Relaxed structures from a DFT study of a free-standing 0.59 nm thick (101) film of MoSi2 (I4/mmm); 6 atomic layers, both faces Si-terminated and cut 0.99 Å above the next Mo layer, with 7.4 O atoms/nm² adsorbed in an ordered layer on the top face

They can include metastable forms, forms that only their symmetry keeps from distorting, and reference structures, such as a clean host or a free molecule. Many lattices were held, and may come from another functional.

A film (2 Mo, 1 O and 4 Si atoms), relaxed in PBEsol:
7
Lattice="3.2033 0 0 1.6017 4.2253 0 0 0 20" pbc="T T F"
Si 1.607 3.121 7.533
Mo 3.208 1.327 8.553
Si 3.208 3.79 9.36
Si 1.606 1.99 10.311
Mo 3.208 0.248 11.448
Si 3.208 2.583 12.128
O 3.208 4.012 12.958

A film (2 Mo, 1 O and 4 Si atoms), relaxed in PBEsol:
7
Lattice="3.2033 0 0 1.6017 4.2253 0 0 0 20" pbc="T T F"
Si 1.623 2.803 7.684
Mo 3.225 1.016 8.542
Si 3.225 3.506 9.469
Si 1.623 1.742 10.467
Mo 1.623 4.201 11.417
Si 3.225 2.433 12.402
O 3.225 1.019 13.218

A film (2 Mo, 1 O and 4 Si atoms), relaxed in r2SCAN:
7
Lattice="3.2033 0 0 1.6017 4.2253 0 0 0 20" pbc="T T F"
Si 1.623 2.803 7.688
Mo 3.225 1.019 8.526
Si 3.225 3.508 9.467
Si 1.623 1.737 10.465
Mo 1.623 4.191 11.412
Si 3.225 2.426 12.411
O 3.225 1.036 13.23

A film (2 Mo, 1 O and 4 Si atoms), relaxed in PBEsol:
7
Lattice="3.2033 0 0 1.6017 4.2253 0 0 0 20" pbc="T T F"
Si 1.608 2.82 7.602
Mo 3.209 1.039 8.44
Si 3.209 3.528 9.398
Si 1.608 1.735 10.328
Mo 1.608 4.175 11.28
Si 3.209 2.316 12.456
O 1.608 2.867 13.139

A film (2 Mo, 1 O and 4 Si atoms), relaxed in r2SCAN:
7
Lattice="3.2033 0 0 1.6017 4.2253 0 0 0 20" pbc="T T F"
Si 1.608 2.827 7.601
Mo 3.209 1.052 8.416
Si 3.209 3.537 9.39
Si 1.608 1.742 10.316
Mo 1.608 4.176 11.273
Si 3.209 2.311 12.488
O 1.608 2.834 13.159

A film (2 Mo, 1 O and 4 Si atoms, net moment 0.6 μB), relaxed in r2SCAN:
7
Lattice="3.2033 0 0 1.6017 4.2253 0 0 0 20" pbc="T T F"
Si 1.608 2.83 7.593
Mo 3.209 1.055 8.43
Si 3.209 3.535 9.387
Si 1.608 1.733 10.315
Mo 1.608 4.17 11.288
Si 3.209 2.321 12.475
O 1.608 2.834 13.155
